Relaxed surfaces of CsY2CuSe4 (Cmcm)

Miller indices refer to the conventional cell with roughly a = 4.2 Å, b = 14.6 Å, c = 14.6 Å. A slab's termination, or an adsorbate's site, needn't be the most stable one. Unless it was free, the lattice is the bulk crystal's, which may come from another functional.

A (130) slab (8 Cs, 8 Cu, 32 Se and 16 Y atoms), relaxed in r2SCAN+rVV10 with the first 22 atoms held:
64
Lattice="9.5322 0 0 0 14.3745 0 0 0 28.9379" pbc="T T F"
Y 6.97 8.078 12.592
Y 6.97 13.484 12.592
Se 4.151 0 12.899
Se 4.151 7.187 12.899
Y 1.332 0.891 13.206
Y 1.332 6.297 13.206
Se 8.144 1.542 13.598
Se 8.144 5.646 13.598
Se 1.945 3.594 13.732
Cs 5.333 3.594 13.912
Cu 9.159 3.594 14.468
Cu 5.984 10.781 14.47
Cs 0.278 10.781 15.026
Se 3.666 10.781 15.206
Se 6.999 8.729 15.34
Se 6.999 12.833 15.34
Y 4.279 8.078 15.732
Y 4.279 13.484 15.732
Se 1.46 0 16.039
Se 1.46 7.187 16.039
Y 8.173 0.891 16.346
Y 8.173 6.297 16.346
Cs 5.654 10.781 8.469
Se 2.838 8.593 8.844
Cu 1.876 10.781 8.8
Se 2.838 12.969 8.844
Se 9.052 10.781 8.885
Y 0.189 8.131 9.682
Y 0.189 13.43 9.682
Se 6.858 7.228 9.886
Se 6.858 14.333 9.886
Y 4.072 0.793 10.205
Se 4.532 3.594 10.224
Y 4.072 6.395 10.205
Cs 7.998 3.594 10.447
Se 1.324 1.537 10.453
Se 1.324 5.65 10.453
Cu 2.361 3.594 11.326
Cu 8.703 10.781 11.304
Cs 3.063 10.781 11.861
Se 6.387 10.781 12.026
Se 0.207 8.788 12.307
Se 0.207 12.773 12.307
Se 5.403 1.601 16.631
Se 5.403 5.586 16.631
Se 8.756 3.594 16.911
Cs 2.548 3.594 17.077
Cu 6.44 3.594 17.634
Cu 3.25 10.781 17.612
Se 4.287 8.725 18.485
Cs 7.145 10.781 18.49
Se 4.287 12.837 18.485
Y 1.539 7.98 18.733
Se 1.079 10.781 18.714
Y 1.539 13.582 18.733
Se 8.285 0.041 19.052
Se 8.285 7.146 19.052
Y 5.421 0.944 19.256
Y 5.421 6.243 19.256
Se 2.773 1.405 20.094
Cu 3.735 3.594 20.138
Se 6.091 3.594 20.053
Se 2.773 5.782 20.094
Cs 9.489 3.594 20.469

A (130) slab (8 Cs, 8 Cu, 32 Se and 16 Y atoms), relaxed in r2SCAN+rVV10 with the first 24 atoms held:
64
Lattice="9.5322 0 0 0 14.3745 0 0 0 28.7593" pbc="T T F"
Se 1.46 0 12.163
Se 1.46 7.187 12.163
Y 8.173 0.891 12.47
Y 8.173 6.297 12.47
Se 5.453 1.542 12.861
Se 5.453 5.646 12.861
Se 8.786 3.594 12.995
Cs 2.642 3.594 13.175
Cu 6.468 3.594 13.732
Cu 3.293 10.781 13.733
Cs 7.119 10.781 14.289
Se 0.975 10.781 14.47
Se 4.309 8.729 14.604
Se 4.309 12.833 14.604
Y 1.588 8.078 14.995
Y 1.588 13.484 14.995
Se 8.302 0 15.302
Se 8.302 7.187 15.302
Y 5.482 0.891 15.609
Y 5.482 6.297 15.609
Se 2.762 1.542 16.001
Se 2.762 5.646 16.001
Se 6.096 3.594 16.135
Cs 9.484 3.594 16.315
Se 0.022 8.228 7.941
Se 0.022 13.334 7.941
Se 6.362 10.781 8.255
Y 6.981 8.139 8.883
Y 6.981 13.422 8.883
Se 4.184 0.064 9.213
Se 4.184 7.123 9.213
Y 1.354 0.814 9.399
Y 1.354 6.374 9.399
Se 1.827 3.594 9.504
Cs 5.284 3.594 9.597
Se 8.126 1.576 9.812
Se 8.126 5.611 9.812
Cs 0.417 10.781 10.38
Cu 9.208 3.594 10.585
Cu 5.995 10.781 10.582
Se 3.681 10.781 11.342
Se 7.08 8.785 11.579
Se 7.08 12.777 11.579
Y 4.298 8.081 11.794
Y 4.298 13.48 11.794
Cu 0.742 10.781 16.827
Cu 3.798 3.594 16.937
Cs 4.488 10.781 17.521
Se 7.992 10.781 17.824
Se 1.589 8.728 17.87
Se 1.589 12.833 17.87
Y 8.367 7.853 17.992
Y 8.367 13.709 17.992
Se 5.619 0.033 18.391
Se 5.619 7.155 18.391
Y 2.805 0.948 18.596
Y 2.805 6.239 18.596
Se 0.132 1.407 19.44
Cu 1.084 3.594 19.446
Se 3.444 3.594 19.384
Se 0.132 5.78 19.44
Cs 6.835 3.594 19.66
Cu 7.392 10.781 20.027
Cs 1.215 10.781 20.698

A (001) slab (2 Cs, 2 Cu, 8 Se and 4 Y atoms), relaxed in r2SCAN+rVV10 with the first 6 atoms held:
16
Lattice="4.1351 0 0 2.0675 7.2381 0 0 0 28.7024" pbc="T T F"
Cs 4.135 1.557 13.325
Cu 2.068 4.824 13.325
Se 4.135 6.105 13.325
Se 2.068 3.487 15.377
Y 4.135 5.297 16.028
Se 0 0 16.919
Se 4.135 3.629 8.143
Y 2.068 2.048 9.063
Se 4.135 0.003 9.74
Y 4.135 5.297 10.514
Se 2.068 3.507 11.327
Y 2.068 1.924 17.821
Se 4.135 3.804 18.481
Cu 4.135 2.043 20.091
Se 2.068 1.119 20.596
Cs 2.068 5.553 20.699

A (110) slab (6 Cs, 6 Cu, 24 Se and 12 Y atoms), relaxed in r2SCAN+rVV10:
48
Lattice="7.5276 0 0 0 14.3745 0 0 0 27.6857" pbc="T T F"
Se 1.064 10.781 8.091
Se 2.807 1.388 8.621
Se 2.807 5.799 8.621
Y 1.27 8.07 8.906
Y 1.27 13.491 8.906
Cs 5.025 10.781 9.148
Cu 3.398 3.594 9.393
Cs 0.088 3.594 9.699
Se 6.467 7.308 10.044
Se 6.467 14.253 10.044
Cu 1.235 10.781 10.538
Se 2.59 8.816 11.116
Se 2.59 12.746 11.116
Y 3.968 0.883 11.155
Y 3.968 6.304 11.155
Se 4.631 3.594 11.404
Se 6.909 10.781 12.155
Y 0.145 8.093 12.576
Y 0.145 13.468 12.576
Se 1.631 1.571 12.655
Se 1.631 5.616 12.655
Cu 2.88 3.594 13.211
Cs 3.833 10.781 13.639
Se 5.256 0 13.843
Se 5.256 7.187 13.843
Cs 6.679 3.594 14.046
Cu 0.104 10.781 14.474
Se 1.354 8.758 15.031
Se 1.354 12.803 15.031
Y 2.84 0.906 15.11
Y 2.84 6.281 15.11
Se 3.604 3.594 15.531
Se 5.881 10.781 16.281
Y 6.545 8.071 16.531
Y 6.545 13.491 16.531
Se 0.395 1.628 16.57
Se 0.395 5.559 16.57
Cu 1.75 3.594 17.148
Se 4.045 0.121 17.642
Se 4.045 7.066 17.642
Cs 2.897 10.781 17.987
Cu 7.114 10.781 18.293
Cs 5.488 3.594 18.537
Y 1.715 0.883 18.78
Y 1.715 6.304 18.78
Se 0.177 8.576 19.065
Se 0.177 12.986 19.065
Se 1.921 3.594 19.595

A (131) slab (8 Cs, 8 Cu, 32 Se and 16 Y atoms), relaxed in r2SCAN+rVV10 with the first 23 atoms held:
64
Lattice="9.5322 0 0 2.6907 14.7134 0 0 0 28.8943" pbc="T T F"
Y 1.332 4.746 12.134
Cs 5.333 1.955 12.246
Se 8.144 4.026 12.377
Se 9.69 11.346 12.546
Cu 9.159 1.836 12.79
Y 6.97 11.899 13.067
Se 4.151 12.703 13.557
Y 10.864 13.508 14.047
Cu 5.984 8.857 14.325
Se 8.144 14.06 14.569
Se 6.999 6.667 14.737
Cs 9.81 8.738 14.868
Y 4.279 5.947 14.981
Se 3.666 8.7 15.045
Se 8.786 1.323 15.138
Se 1.46 5.011 15.091
Y 8.173 4.076 15.201
Cs 2.642 1.284 15.314
Se 5.453 3.356 15.445
Se 6.999 10.676 15.613
Cu 6.468 1.166 15.857
Y 4.279 11.229 16.135
Se 10.992 12.033 16.625
Se 2.803 8.034 8.307
Cs 5.625 10.184 8.426
Se 4.621 3.033 8.724
Cu 11.356 10.145 8.735
Se 9.004 10.111 8.849
Cs 8.034 2.807 8.905
Se 6.898 6.486 9.102
Y 9.718 7.367 9.083
Y 4.114 5.632 9.244
Se 2.797 12.264 9.204
Se 1.305 4.808 9.319
Cu 2.682 2.921 9.948
Y 9.665 12.524 10.134
Se 6.837 13.301 10.596
Y 4.093 13.958 11.057
Cu 8.673 9.556 11.214
Se 8.186 0.034 11.455
Se 9.745 7.405 11.799
Cs 3.04 9.459 11.76
Se 1.908 1.91 11.913
Y 6.992 6.645 11.923
Se 6.362 9.394 11.941
Se 4.134 5.735 12.092
Y 8.156 12.862 17.152
Cu 3.176 8.071 17.321
Se 5.375 13.478 17.707
Se 4.31 5.987 17.821
Y 1.567 5.214 17.901
Se 8.32 4.333 18.044
Y 5.488 3.44 18.124
Cs 7.198 7.932 18.181
Se 6.145 0.684 18.256
Cu 3.82 0.759 18.39
Se 10.613 7.925 18.498
Se 4.307 9.832 18.565
Se 2.817 2.831 18.856
Cs 9.467 0.727 18.952
Y 11.101 10.674 19.125
Se 8.263 11.35 19.545
Y 5.412 11.844 19.883
Se 2.946 12.303 20.889
